Relaxed point defects in SiGeAg2Li2Zn2O8 (P-4)

Each is one defect in a periodic cell, named by the atoms that it adds and removes. Nearby atoms may have rearranged, and its site needn't be the most stable one. Unless it was free, the lattice is the bulk crystal's, which may come from another functional.

One O vacancy (Ag8Ge4Li8O31Si4Zn8, charge +2), loosely relaxed in r2SCAN:
63
Lattice="-9.7579 0 0 0 -9.7579 0 -4.8789 -4.8789 7.9245" pbc="T T T"
Ag -7.311 -2.48 0.032
Si -4.847 -0.005 0
Ag -2.478 -7.262 0.073
Si -9.767 -4.872 0.057
O -3.881 -3.903 0.884
O -5.767 -0.993 0.932
O -3.901 -8.859 0.977
O -5.816 -5.762 0.957
O -1.005 -5.749 1.007
O -8.812 -3.944 1.005
O -0.857 -0.837 1.097
Li -4.858 -7.275 1.876
Zn -7.289 -4.862 1.894
Zn -2.495 -4.818 1.93
Li -4.813 -2.482 1.905
Zn -2.455 -9.722 2
Li -9.719 -2.449 1.98
Li -9.906 -7.045 2.09
Zn -6.941 -9.944 2.195
O -6.32 -8.272 2.832
O -3.422 -11.175 2.896
O -8.245 -11.143 2.893
O -11.173 -8.279 2.852
O -8.295 -6.291 2.86
O -3.421 -6.31 2.873
O -11.23 -3.414 2.879
O -6.335 -3.431 2.894
Ge -12.18 -7.302 3.948
Ge -7.329 -7.302 3.945
Ag -9.807 -4.873 3.95
Ag -4.86 -4.863 3.903
Ge -12.202 -12.188 3.984
Ag -9.777 -9.758 3.985
Ag -4.891 -9.809 4.024
Ge -7.322 -2.457 3.993
O -3.393 -8.368 4.991
O -8.306 -8.294 5.037
O -6.294 -6.347 5.049
O -8.386 -3.41 5.029
O -11.205 -11.214 5.081
O -6.324 -11.23 5.088
O -11.202 -6.331 5.062
O -3.45 -3.418 5.078
Zn -4.869 -7.476 5.845
Li -7.465 -4.875 5.858
Zn -9.768 -12.18 6.034
Zn -4.868 -12.188 6.001
Li -12.157 -9.751 6.025
Li -7.335 -9.776 6.03
Zn -9.766 -7.323 5.99
Li -12.185 -4.876 5.998
O -5.864 -13.686 6.94
O -8.842 -10.704 6.939
O -10.673 -8.786 6.931
O -13.76 -5.91 6.903
O -8.818 -5.815 6.921
O -10.7 -13.673 7.022
O -5.778 -8.807 6.97
O -13.731 -10.771 7.066
Si -5.241 -5.219 7.602
Ag -7.274 -7.264 7.742
Ag -12.179 -12.2 7.819
Si -9.745 -9.73 7.899

One Zn vacancy (Ag8Ge4Li8O32Si4Zn7, charge -2), relaxed in r2SCAN:
63
Lattice="-9.7579 0 0 0 -9.7579 0 -4.8789 -4.8789 7.9245" pbc="T T T"
Si -9.778 -9.759 0.041
Si -4.841 -9.68 0.004
Si -4.915 -4.953 0.004
Si -9.74 -4.872 0.04
Ag -2.43 -7.374 0.079
Ag -7.331 -7.259 0.072
O -3.936 -3.993 0.917
O -5.822 -0.884 0.915
O -8.823 -8.817 0.985
O -0.935 -5.815 0.985
O -8.763 -3.96 0.967
O -0.996 -0.916 0.969
O -3.966 -8.788 1.084
O -5.792 -5.848 1.082
Li -4.875 -2.437 1.799
Zn -7.31 -9.759 1.886
Zn -2.441 -9.755 1.912
Li -4.879 -7.318 1.95
Zn -7.316 -4.879 1.907
Zn -2.446 -4.873 1.888
Li -9.756 -2.439 1.876
Li -9.754 -7.316 2.001
O -3.434 -11.222 2.838
O -6.332 -8.298 2.801
O -3.427 -6.338 2.799
O -6.327 -3.412 2.836
O -8.322 -11.135 2.864
O -11.238 -8.328 2.933
O -8.278 -6.304 2.932
O -11.195 -3.499 2.869
Ag -4.922 -9.774 3.885
Ag -4.835 -4.859 3.873
Ge -2.433 -2.47 3.904
Ge -7.332 -2.409 3.9
Ge -7.277 -7.345 3.983
Ge -2.483 -7.289 3.982
Ag -9.762 -9.552 4.312
Ag -9.748 -5.09 4.323
O -11.19 -11.233 4.975
O -6.304 -11.244 5.027
O -3.531 -8.317 5.005
O -6.227 -6.315 5.001
O -8.328 -3.403 4.976
O -3.458 -3.392 5.033
O -8.071 -8.426 5.093
O -11.45 -6.205 5.089
Zn -9.758 -12.195 5.957
Zn -4.881 -12.195 6.007
Li -12.246 -9.799 5.971
Li -7.26 -4.834 5.973
Li -7.27 -9.84 6.054
Zn -4.881 -7.315 6.068
Li -12.243 -4.794 6.055
O -5.773 -13.669 6.964
O -10.686 -13.585 7.008
O -8.83 -10.806 7.007
O -13.746 -10.718 6.96
O -10.815 -9.073 6.96
O -5.797 -8.788 7.03
O -13.723 -5.841 7.028
O -8.702 -5.558 6.954
Ag -7.608 -7.365 7.476
Ag -11.915 -7.268 7.478

One Si vacancy (Ag8Ge4Li8O32Si3Zn8, charge -4), relaxed in r2SCAN:
63
Lattice="-9.7579 0 0 0 -9.7579 0 -4.8789 -4.8789 7.9245" pbc="T T T"
Si -9.754 -4.88 0.021
Ag -7.559 -7.582 0.092
Ag -2.215 -2.195 0.094
O -3.963 -8.806 0.94
O -5.851 -5.815 0.924
O -3.907 -3.947 0.923
O -5.815 -0.945 0.933
O -0.981 -5.775 0.978
O -8.773 -3.981 0.976
O -8.72 -8.629 1.583
O -1.072 -1.154 1.61
Zn -7.322 -9.817 1.869
Zn -2.446 -9.688 1.861
Li -4.877 -7.278 1.918
Zn -7.251 -4.855 1.922
Zn -2.51 -4.914 1.924
Li -4.886 -2.479 1.908
Li -9.834 -7.26 2.003
Li -9.686 -2.507 2
O -8.128 -11.372 2.804
O -11.398 -8.147 2.809
O -3.547 -11.219 2.872
O -6.23 -8.293 2.879
O -8.254 -6.213 2.916
O -11.263 -3.557 2.917
O -3.535 -6.225 2.982
O -6.23 -3.535 2.977
Ag -9.753 -9.75 3.516
Ge -12.138 -12.095 3.868
Ge -7.372 -7.407 3.894
Ag -9.748 -4.872 3.949
Ag -4.881 -9.754 3.967
Ge -7.228 -2.498 4.044
Ge -2.536 -7.258 4.055
Ag -4.875 -4.863 4.386
O -11.093 -11.098 4.928
O -6.344 -11.098 5.044
O -8.408 -8.41 4.956
O -11.064 -6.381 4.992
O -8.432 -3.379 5.009
O -3.408 -8.431 5.05
O -6.484 -6.503 5.127
O -3.258 -3.234 5.119
Li -7.379 -4.946 5.929
Li -12.115 -4.798 5.901
Zn -9.789 -12.125 5.995
Li -12.148 -9.765 6.01
Li -7.356 -9.758 6.014
Zn -9.729 -7.386 6.005
Zn -4.812 -12.192 6.057
Zn -4.938 -7.326 6.061
O -6.022 -13.573 6.323
O -13.465 -5.95 6.259
O -10.658 -13.645 6.944
O -8.867 -5.854 6.945
O -13.683 -10.684 6.988
O -8.827 -10.728 6.996
O -10.695 -8.783 7.004
O -5.823 -8.834 6.984
Ag -7.069 -12.435 7.834
Ag -12.469 -7.071 7.827
Si -9.76 -9.758 7.923
Si -9.765 -4.874 7.902

One Si vacancy (Ag8Ge4Li8O32Si3Zn8, charge -3, atomic moments summing to 1 μB), loosely relaxed in r2SCAN:
63
Lattice="-9.7579 0 0 0 -9.7579 0 -4.8789 -4.8789 7.9245" pbc="T T T"
Si -9.763 -4.885 0.025
Ag -7.58 -7.612 0.254
Ag -2.198 -2.176 0.278
O -3.978 -8.773 0.881
O -5.877 -5.8 0.864
O -3.894 -3.968 0.877
O -8.779 -3.916 0.921
O -5.876 -0.952 0.85
O -0.991 -5.8 0.957
Li -4.922 -2.508 1.84
Li -4.809 -7.203 1.889
Zn -2.552 -5.014 1.918
Zn -7.24 -4.79 1.857
Zn -7.186 -9.832 1.99
Li -9.675 -2.513 2.033
Zn -2.65 -9.534 2.106
O -11.028 -10.923 2.163
O -8.558 -8.476 2.182
Li -9.962 -7.145 2.166
O -3.708 -11.199 2.816
O -6.105 -8.23 2.785
O -11.275 -3.614 2.783
O -8.159 -11.319 2.858
O -11.507 -8.035 2.924
O -8.278 -6.048 2.891
O -6.237 -3.492 2.939
O -3.611 -6.162 3.063
Ge -7.481 -7.457 3.646
Ge -2.312 -2.237 3.616
Ag -9.829 -9.673 3.69
Ag -5.035 -9.779 3.979
Ag -9.752 -4.706 3.981
Ge -7.227 -2.495 4.032
Ge -2.643 -7.14 4.27
Ag -4.963 -4.819 4.445
O -11.083 -11.14 4.895
O -8.355 -8.432 4.917
O -6.506 -6.545 4.934
O -3.234 -3.207 4.895
O -3.415 -8.604 5.003
O -10.926 -6.357 4.96
O -6.305 -11.209 5.127
O -8.302 -3.407 5.116
Li -12.071 -4.743 5.744
Zn -5.028 -7.504 5.795
O -13.317 -6.217 5.811
Zn -4.709 -12.251 6.001
Zn -9.806 -12.169 5.968
Li -12.148 -9.847 5.996
Li -7.343 -9.772 6.026
Zn -9.638 -7.373 5.98
Li -7.276 -5.002 5.95
O -5.741 -13.758 6.545
O -10.715 -13.654 6.935
O -10.66 -8.778 6.934
O -8.829 -10.767 6.965
O -13.681 -10.743 7.045
O -5.845 -8.807 7.018
O -8.8 -5.856 6.987
Ag -7.066 -12.448 7.725
Ag -12.438 -7.133 7.662
Si -9.753 -9.765 7.871
Si -9.771 -4.872 7.868

One Ge vacancy (Ag8Ge3Li8O32Si4Zn8, charge -4), loosely relaxed in r2SCAN:
63
Lattice="-9.7579 0 0 0 -9.7579 0 -4.8789 -4.8789 7.9245" pbc="T T T"
Si -9.694 -4.91 0.001
Ag -7.323 -2.441 0.001
Si -0.03 -0.06 0.007
Ag -7.316 -7.313 0.416
O -3.877 -8.864 0.908
O -0.998 -5.778 0.909
O -8.809 -3.925 0.945
O -3.842 -3.874 0.901
O -5.83 -0.956 0.939
O -1.033 -1 0.918
O -8.914 -8.947 1.062
O -5.719 -5.679 1.062
Zn -2.468 -9.813 1.896
Li -9.776 -7.385 1.909
Li -4.853 -7.24 1.901
Zn -2.412 -4.821 1.885
Li -9.76 -2.47 1.891
Li -4.87 -2.408 1.883
Zn -7.344 -9.67 2.073
Zn -7.282 -4.969 2.083
O -6.193 -8.289 2.485
O -8.442 -6.336 2.513
O -8.32 -11.219 2.878
O -3.461 -11.177 2.924
O -11.27 -8.371 2.873
O -3.371 -6.256 2.871
O -11.186 -3.454 2.919
O -6.309 -3.412 2.878
Ag -5.13 -9.538 3.852
Ag -9.543 -5.092 3.853
Ge -7.316 -12.196 3.968
Ge -2.446 -7.316 3.958
Ge -2.442 -2.437 3.96
Ag -9.529 -9.511 4.07
Ag -5.094 -5.108 4.086
O -11.178 -11.179 4.994
O -3.421 -8.326 5.045
O -3.455 -3.454 5.004
O -6.257 -11.268 5.056
O -11.23 -6.313 5.053
O -8.374 -3.367 5.055
O -8.297 -8.442 5.447
O -6.351 -6.207 5.411
Zn -4.971 -7.35 5.849
Zn -9.677 -7.284 5.852
Zn -9.818 -12.17 6.031
Zn -4.819 -12.225 6.039
Li -12.164 -9.763 6.035
Li -7.239 -9.779 6.024
Li -12.227 -4.873 6.043
Li -7.395 -4.866 6.013
O -5.683 -8.916 6.868
O -8.952 -5.721 6.865
O -10.76 -13.601 7.015
O -5.773 -13.639 7.018
O -13.632 -10.791 7.016
O -8.866 -10.76 7.016
O -10.717 -8.807 6.983
O -13.685 -5.828 6.987
Ag -7.312 -7.312 7.51
Si -9.819 -14.604 7.923
Ag -7.319 -12.198 7.915
Si -9.727 -9.694 7.922

One Ge vacancy (Ag8Ge3Li8O32Si4Zn8, charge -3, atomic moments summing to 0.9 μB), loosely relaxed in r2SCAN:
63
Lattice="-9.7579 0 0 0 -9.7579 0 -4.8789 -4.8789 7.9245" pbc="T T T"
Si -4.949 -9.712 0.01
Si -9.688 -4.92 0.016
Ag -7.314 -2.441 0.017
Ag -7.316 -7.322 0.331
O -3.909 -8.844 0.941
O -0.971 -5.791 0.947
O -3.838 -3.875 0.889
O -1.039 -1.001 0.91
O -8.903 -8.947 1.042
O -5.727 -5.69 1.032
O -8.78 -3.962 0.979
O -5.861 -0.909 0.975
Zn -2.469 -9.81 1.891
Li -9.774 -7.408 1.902
Li -4.862 -7.22 1.905
Zn -2.418 -4.822 1.883
Li -9.759 -2.468 1.898
Li -4.87 -2.407 1.89
Zn -7.263 -4.965 2.043
Zn -7.36 -9.663 2.059
O -8.391 -6.38 2.534
O -6.252 -8.234 2.552
O -8.316 -11.202 2.897
O -3.466 -11.168 2.927
O -11.262 -8.372 2.869
O -3.385 -6.251 2.872
O -11.179 -3.466 2.924
O -6.31 -3.43 2.891
Ag -5.129 -9.547 3.84
Ag -9.516 -5.088 3.838
Ge -2.447 -7.315 3.945
Ge -7.313 -12.197 3.972
Ge -2.443 -2.44 3.954
Ag -9.551 -9.517 4.091
Ag -5.093 -5.111 4.105
O -11.177 -11.179 4.986
O -3.432 -8.321 5.027
O -11.208 -6.311 5.02
O -3.458 -3.456 4.997
O -8.373 -3.383 5.046
O -6.256 -11.258 5.05
O -8.3 -8.424 5.443
O -6.354 -6.226 5.424
Zn -9.703 -7.287 5.879
Zn -4.945 -7.347 5.879
Zn -9.814 -12.17 6.017
Zn -4.819 -12.224 6.03
Li -12.172 -9.765 6.018
Li -7.234 -9.777 6.028
Li -12.222 -4.873 6.023
Li -7.398 -4.863 6.028
O -5.675 -8.908 6.9
O -8.965 -5.729 6.896
O -10.756 -13.598 7.007
O -5.774 -13.642 7.008
O -13.636 -10.792 7.017
O -8.859 -10.756 6.998
O -10.716 -8.799 6.975
O -13.685 -5.844 6.987
Ag -7.314 -7.313 7.461
Ag -7.317 -12.196 7.916
Si -9.722 -9.694 7.909
Si -4.912 -4.944 7.924

One interstitial O atom (Ag8Ge4Li8O33Si4Zn8, charge -2), loosely relaxed in r2SCAN:
65
Lattice="-9.7579 0 0 0 -9.7579 0 -4.8789 -4.8789 7.9245" pbc="T T T"
Si -4.938 -9.696 0.005
Ag -2.336 -7.353 0.028
Si -9.696 -4.935 0.005
Si -4.851 -4.867 0.024
Ag -7.335 -2.345 0.041
Ag -7.225 -7.224 0.181
O -8.731 -8.824 0.555
O -3.94 -8.783 0.931
O -8.717 -4.012 0.928
O -3.873 -3.934 0.945
O -0.933 -0.884 0.873
O -5.766 -5.766 1.037
O -0.903 -5.817 0.997
O -5.902 -0.807 1.004
Zn -2.434 -9.759 1.824
Li -9.74 -2.447 1.822
Zn -2.399 -4.871 1.883
Li -4.869 -2.388 1.866
Zn -7.432 -9.611 1.986
Li -9.616 -7.458 2.036
Li -4.818 -7.251 1.973
Zn -7.243 -4.842 1.999
O -8.295 -11.327 2.717
O -11.344 -8.284 2.749
O -3.404 -11.169 2.837
O -11.201 -3.398 2.836
O -6.142 -8.176 2.933
O -3.395 -6.214 2.918
O -6.231 -3.386 2.881
O -8.227 -6.119 3.017
O -8.637 -8.61 3.161
Ag -4.947 -9.789 3.884
Ge -2.464 -7.335 3.938
Ge -7.334 -2.432 3.904
Ge -2.456 -2.437 3.929
Ge -7.462 -7.472 3.985
Ag -9.844 -4.898 3.957
Ag -4.971 -4.948 4.032
Ag -9.901 -9.892 4.163
O -6.36 -11.217 5.042
O -3.439 -8.355 5.019
O -6.355 -6.371 5.004
O -8.341 -3.413 5.003
O -3.46 -3.424 4.995
O -11.242 -11.244 5.089
O -11.216 -6.389 5.069
O -8.118 -8.151 5.576
Zn -4.983 -7.421 5.872
Li -7.397 -4.963 5.894
Zn -9.725 -12.207 6.016
Zn -4.907 -12.218 5.97
Li -12.23 -9.753 6.049
Zn -9.79 -7.345 6.029
Li -12.233 -4.882 6.01
Li -7.3 -9.784 6.088
O -5.873 -13.753 6.779
O -13.783 -5.944 6.797
O -10.716 -13.638 6.928
O -13.709 -10.794 6.943
O -8.838 -10.75 7.009
O -5.737 -8.879 6.971
O -10.716 -8.825 7.023
O -8.928 -5.789 6.977
Si -4.893 -4.916 7.727
Ag -7.281 -7.273 7.786

One interstitial O atom (Ag8Ge4Li8O33Si4Zn8, charge -1, atomic moments summing to 0.9 μB), loosely relaxed in r2SCAN:
65
Lattice="-9.7579 0 0 0 -9.7579 0 -4.8789 -4.8789 7.9245" pbc="T T T"
Si -4.929 -9.71 0.02
Ag -2.352 -7.344 0.012
Si -9.71 -4.925 0.016
Si -4.857 -4.868 0.003
Ag -7.333 -2.359 0.039
Ag -7.236 -7.223 0.14
O -8.725 -8.831 0.595
O -3.936 -8.788 0.94
O -8.737 -3.992 0.939
O -3.877 -3.937 0.925
O -0.937 -0.887 0.88
O -5.776 -5.766 1.014
O -0.916 -5.82 0.999
O -5.889 -0.836 1.015
Zn -2.437 -9.759 1.821
Li -9.745 -2.443 1.839
Li -4.826 -7.252 1.949
Zn -2.417 -4.867 1.885
Li -4.858 -2.407 1.885
Zn -7.398 -9.639 1.956
Li -9.655 -7.437 2.007
Zn -7.245 -4.832 1.97
O -8.345 -11.277 2.829
O -3.403 -11.162 2.84
O -11.204 -3.404 2.828
O -11.302 -8.358 2.852
O -6.168 -8.191 2.898
O -3.396 -6.246 2.905
O -6.258 -3.388 2.893
O -8.227 -6.123 2.991
O -8.623 -8.6 3.119
Ag -4.944 -9.782 3.887
Ag -9.832 -4.884 3.943
Ge -7.335 -2.443 3.944
Ge -2.445 -2.429 3.92
Ge -7.441 -7.439 3.956
Ge -2.473 -7.337 3.956
Ag -9.831 -9.829 4.142
Ag -4.961 -4.948 4.059
O -11.187 -11.217 5.037
O -3.445 -8.358 5.033
O -6.367 -6.401 5.031
O -8.339 -3.426 5.036
O -3.445 -3.408 4.998
O -6.349 -11.214 5.053
O -11.22 -6.37 5.059
O -8.193 -8.199 5.48
Zn -4.952 -7.418 5.898
Li -7.387 -4.943 5.917
Zn -9.744 -12.232 6.033
Zn -4.891 -12.206 5.978
Li -12.232 -9.764 6.045
Li -12.227 -4.877 6.007
Li -7.293 -9.801 6.089
Zn -9.822 -7.309 6.054
O -5.854 -13.741 6.794
O -13.771 -5.932 6.808
O -10.716 -13.666 6.943
O -13.714 -10.769 6.948
O -8.85 -10.747 6.975
O -5.762 -8.864 6.985
O -10.714 -8.826 6.989
O -8.907 -5.808 6.999
Ag -7.282 -7.285 7.707
Si -4.887 -4.913 7.744

One interstitial Ag atom (Ag9Ge4Li8O32Si4Zn8, charge +1), loosely relaxed in r2SCAN:
65
Lattice="-9.7579 0 0 0 -9.7579 0 -4.8789 -4.8789 7.9245" pbc="T T T"
Si -4.836 -9.765 0.04
Ag -7.488 -7.322 0.006
Ag -2.276 -7.311 0.006
Si -4.915 -4.875 0.042
Ag -2.419 -2.451 0.043
Ag -7.336 -2.429 0.043
Li -4.884 -7.322 0.352
O -8.83 -8.855 0.983
O -3.841 -8.832 0.961
O -5.911 -5.809 0.962
O -0.919 -5.787 0.981
O -8.779 -3.98 0.973
O -3.933 -3.985 0.991
O -5.816 -0.9 0.99
O -0.972 -0.904 0.977
Zn -7.385 -9.851 1.879
Zn -2.364 -4.793 1.878
Li -9.754 -2.441 1.893
Li -4.873 -2.438 1.929
Zn -2.397 -9.726 1.986
Li -9.751 -7.323 1.953
Zn -7.357 -4.916 1.985
Ag -4.875 -7.328 2.754
O -8.334 -11.261 2.877
O -3.431 -11.175 2.868
O -11.18 -8.286 2.949
O -8.33 -6.359 2.948
O -6.326 -3.468 2.868
O -11.178 -3.381 2.876
O -6.583 -8.567 3.108
O -3.17 -6.08 3.099
Ge -2.455 -12.184 3.952
Ag -9.727 -9.794 3.961
Ag -9.78 -4.845 3.958
Ge -7.302 -2.462 3.953
Ge -7.467 -7.388 4.106
Ge -12.045 -7.255 4.103
Ag -4.978 -4.86 4.136
Ag -4.765 -9.781 4.157
O -6.323 -11.226 5.049
O -11.229 -11.194 5.054
O -3.35 -8.235 5.146
O -6.4 -6.401 5.138
O -8.285 -3.446 5.062
O -3.428 -3.419 5.056
O -8.432 -8.363 5.213
O -11.08 -6.277 5.206
Zn -9.76 -12.2 5.805
Zn -4.878 -12.201 5.994
Li -12.169 -9.752 6.05
Zn -4.878 -7.318 6.034
Li -7.323 -9.795 6.054
Li -7.33 -4.89 6.051
Li -12.177 -4.839 6.06
Zn -9.758 -7.32 6.187
O -5.783 -13.703 6.923
O -13.731 -10.689 6.913
O -10.703 -8.818 7.004
O -5.799 -8.802 6.971
O -13.715 -5.835 6.971
O -8.81 -5.82 6.998
O -10.593 -13.552 7.087
O -8.926 -10.848 7.083
Si -14.618 -9.749 7.92
Si -4.893 -4.889 7.923

One interstitial Si atom (Ag8Ge4Li8O32Si5Zn8, charge +4), loosely relaxed in r2SCAN:
65
Lattice="-9.7579 0 0 0 -9.7579 0 -4.8789 -4.8789 7.9245" pbc="T T T"
Si -4.845 -0.068 0.019
Ag -7.319 -2.521 0.09
Si -9.715 -9.732 0.367
O -1.234 -5.634 0.558
O -5.806 -5.77 0.843
O -3.959 -3.873 0.781
O -3.82 -8.979 1.002
Li -1.058 -7.344 1.016
O -8.895 -3.997 1.029
O -5.758 -1.032 0.968
O -0.895 -0.955 1.257
O -8.794 -8.819 1.552
Zn -7.283 -4.829 1.707
Zn -2.636 -10.232 1.831
Li -4.76 -7.295 1.806
Zn -2.494 -4.74 1.75
Li -4.922 -2.586 1.91
Li -9.76 -2.553 2.006
Zn -6.907 -9.884 2.187
O -8.242 -6.49 2.742
O -3.294 -6.321 2.669
O -8.104 -11.205 2.943
O -6.075 -8.252 2.91
O -10.794 -7.867 2.873
Si -9.187 -7.874 2.858
O -6.342 -3.622 2.938
O -11.286 -3.49 2.906
O -3.611 -11.368 2.992
Ag -4.767 -4.999 3.803
Ge -12.123 -7.091 3.938
Ge -6.987 -7.217 3.971
Ag -9.687 -4.767 3.953
Ge -2.574 -2.605 4.032
Ge -7.224 -2.548 4.04
Ag -9.801 -10.339 4.055
Ag -4.8 -9.798 4.22
O -8.541 -8.214 4.367
O -3.34 -8.154 4.942
O -11.389 -11.321 5.131
O -11.157 -6.136 5.051
O -3.52 -3.604 5.148
O -8.301 -3.456 5.129
O -6.215 -11.366 5.153
O -6.289 -6.26 5.216
Li -12.227 -9.718 5.946
Zn -9.874 -12.282 5.973
Zn -9.869 -7.23 6.055
Zn -4.602 -7.106 6.103
Li -7.327 -4.865 6.112
Zn -4.802 -12.288 6.157
Li -7.101 -9.985 6.214
Li -12.184 -4.849 6.174
O -8.905 -10.601 6.709
O -10.734 -8.755 6.815
O -5.618 -8.628 6.775
O -8.816 -5.868 6.927
O -13.676 -10.683 6.969
O -10.674 -13.687 7.091
O -13.625 -5.67 7.286
O -5.701 -13.48 7.504
Ag -7.82 -12.288 7.604
Ag -12.209 -12.185 7.828
Si -9.783 -9.703 7.768
Si -4.886 -9.673 7.815
Ag -7.234 -7.356 7.752

One interstitial Si atom (Ag8Ge4Li8O32Si5Zn8, charge +3, atomic moments summing to 0.8 μB), loosely relaxed in r2SCAN:
65
Lattice="-9.7579 0 0 0 -9.7579 0 -4.8789 -4.8789 7.9245" pbc="T T T"
Ag -7.248 -2.52 0.044
Si -4.88 -0.049 0.057
Si -9.7 -9.764 0.37
O -1.199 -5.663 0.635
O -5.786 -5.748 0.794
O -3.927 -3.872 0.77
O -3.831 -8.938 1.004
Li -1.005 -7.376 1.033
O -8.864 -3.968 0.98
O -5.789 -0.984 1.035
O -0.918 -0.987 1.219
O -8.807 -8.893 1.584
Zn -7.268 -4.835 1.701
Zn -2.628 -10.194 1.813
Li -4.782 -7.281 1.833
Zn -2.49 -4.756 1.771
Li -4.903 -2.557 1.906
Li -9.73 -2.54 2.01
Zn -6.964 -9.854 2.264
O -8.44 -6.452 2.453
O -3.337 -6.273 2.747
O -6.138 -8.22 2.948
O -10.817 -7.941 2.882
Si -9.176 -7.853 2.851
O -6.333 -3.566 2.898
O -11.254 -3.505 2.913
O -3.575 -11.345 2.99
O -8.162 -11.212 3
Ag -9.598 -4.853 3.846
Ge -12.112 -7.102 3.942
Ge -6.909 -6.903 3.883
Ag -4.977 -5.094 3.951
Ge -7.231 -2.558 4.045
Ge -2.56 -2.62 4.015
Ag -9.809 -10.213 4.134
Ag -4.845 -9.763 4.151
O -8.542 -8.038 4.367
O -3.313 -8.177 4.956
O -11.149 -6.127 5.041
O -11.38 -11.365 5.141
O -3.558 -3.651 5.06
O -8.308 -3.485 5.127
O -6.209 -11.388 5.155
O -6.371 -6.418 5.54
Zn -9.766 -7.218 5.948
Zn -9.862 -12.298 5.975
Li -12.224 -9.745 5.962
Zn -4.775 -12.309 6.138
Li -7.096 -9.914 6.094
Zn -4.599 -7.171 6.125
Li -12.187 -4.856 6.153
Li -7.378 -4.897 6.156
O -8.875 -10.593 6.678
O -10.679 -8.727 6.767
O -5.599 -8.733 6.757
O -13.655 -10.741 6.999
O -8.86 -5.85 6.975
O -10.696 -13.674 7.106
O -13.599 -5.695 7.297
O -5.661 -13.489 7.505
Ag -7.768 -12.269 7.588
Si -9.752 -9.682 7.735
Ag -7.225 -7.389 7.673
Si -4.871 -9.722 7.834
Ag -12.225 -12.232 7.91

One interstitial Ge atom (Ag8Ge5Li8O32Si4Zn8, charge +4), loosely relaxed in r2SCAN:
65
Lattice="-9.7579 0 0 0 -9.7579 0 -4.8789 -4.8789 7.9245" pbc="T T T"
Si -9.78 -4.857 0.049
Ag -2.461 -2.476 0.002
O -8.896 -8.736 0.848
O -5.898 -5.753 0.892
O -3.893 -4.02 0.941
O -0.851 -1.018 0.896
O -0.977 -5.792 0.983
O -8.796 -3.957 0.985
O -4 -8.914 1.175
O -5.781 -0.829 1.171
Li -4.885 -7.025 1.833
Li -4.88 -2.709 1.845
Zn -7.686 -9.751 1.875
Zn -2.105 -9.767 1.883
Li -9.761 -7.271 1.898
Zn -7.324 -4.872 1.916
Zn -2.442 -4.886 1.935
Li -9.759 -2.483 1.916
Ge -4.908 -9.736 2.595
O -3.469 -11.074 2.736
O -6.315 -8.429 2.722
O -8.23 -6.385 2.831
O -6.337 -3.428 2.848
O -8.348 -11.205 2.888
O -11.17 -8.304 2.872
O -3.434 -6.336 2.863
O -11.301 -3.369 2.852
Ag -9.754 -4.874 3.84
Ge -2.505 -12.148 3.949
Ge -7.269 -7.353 3.938
Ge -12.171 -7.299 3.932
Ag -4.876 -4.867 3.928
Ge -7.34 -2.463 3.93
Ag -9.764 -9.752 4.055
Ag -4.796 -9.834 4.933
O -11.267 -11.166 5.027
O -8.256 -8.34 5.016
O -6.236 -6.38 4.971
O -11.161 -6.325 5.01
O -8.353 -3.424 5.018
O -3.521 -3.366 5.003
O -6.316 -11.241 5.055
O -3.413 -8.296 5.067
Zn -9.8 -12.187 5.928
Zn -9.706 -7.313 5.923
Li -7.345 -4.926 5.92
Li -12.181 -4.839 5.92
Zn -4.918 -12.339 6.107
Li -7.41 -9.753 6.086
Li -12.051 -9.723 6.092
Zn -4.88 -7.225 6.085
O -5.924 -13.766 6.937
O -8.88 -10.763 6.938
O -13.796 -10.693 6.919
O -13.637 -5.773 6.909
O -10.687 -13.655 6.999
O -5.777 -8.772 6.959
O -10.627 -8.715 6.954
O -8.842 -5.836 6.994
Ag -12.221 -7.333 7.834
Si -4.888 -4.89 7.844
Ag -7.317 -12.168 7.857
Ag -12.232 -12.129 7.857
Si -9.759 -9.752 7.884
Si -9.766 -4.87 7.87

One interstitial Ge atom (Ag8Ge5Li8O32Si4Zn8, charge +2), loosely relaxed in r2SCAN:
65
Lattice="-9.7579 0 0 0 -9.7579 0 -4.8789 -4.8789 7.9245" pbc="T T T"
Si -9.772 -4.878 0.037
O -8.93 -8.741 0.876
O -5.886 -5.724 0.94
O -0.877 -0.992 0.907
O -0.98 -5.808 0.966
O -8.809 -3.95 0.971
O -3.868 -4.031 0.962
O -3.996 -8.908 1.093
O -5.819 -0.833 1.053
Li -4.878 -7.049 1.845
Zn -7.66 -9.759 1.861
Zn -2.174 -9.77 1.922
Li -9.791 -7.266 1.906
Zn -7.336 -4.835 1.931
Li -4.838 -2.681 1.872
Li -9.757 -2.488 1.918
Zn -2.419 -4.918 1.958
O -3.357 -11.217 2.636
Ge -4.96 -9.723 2.58
O -6.425 -8.313 2.587
O -8.287 -6.323 2.83
O -8.333 -11.213 2.898
O -11.203 -8.295 2.907
O -3.428 -6.344 2.918
O -11.226 -3.438 2.863
O -6.339 -3.397 2.881
Ag -9.752 -4.885 3.848
Ge -7.295 -7.348 3.868
Ag -4.886 -4.859 3.921
Ge -2.473 -2.413 3.894
Ge -7.35 -12.215 3.999
Ag -9.768 -9.753 4.017
Ge -12.162 -7.286 4.02
Ag -4.779 -9.801 4.888
O -6.267 -6.395 4.946
O -11.257 -11.18 5.002
O -8.264 -8.327 4.984
O -11.117 -6.279 5.036
O -8.391 -3.466 5.019
O -3.484 -3.373 4.988
O -6.444 -11.312 5.225
O -3.299 -8.183 5.261
Zn -9.804 -12.185 5.916
Zn -9.699 -7.314 5.93
Li -7.347 -4.934 5.902
Li -12.184 -4.831 5.927
Zn -4.9 -12.3 6.056
Li -7.4 -9.764 6.07
Li -12.065 -9.734 6.11
Zn -4.881 -7.235 6.053
O -5.91 -13.761 6.903
O -10.681 -13.663 6.941
O -13.664 -5.757 6.91
O -8.897 -10.763 6.955
O -13.753 -10.727 6.97
O -5.779 -8.792 6.958
O -10.602 -8.724 6.965
O -8.824 -5.829 6.959
Ag -7.321 -12.196 7.801
Si -9.763 -4.868 7.838
Si -4.909 -4.878 7.847
Ag -12.188 -12.173 7.905
Si -9.75 -9.748 7.911
Ag -12.22 -7.317 7.882
Ag -7.33 -7.348 7.918
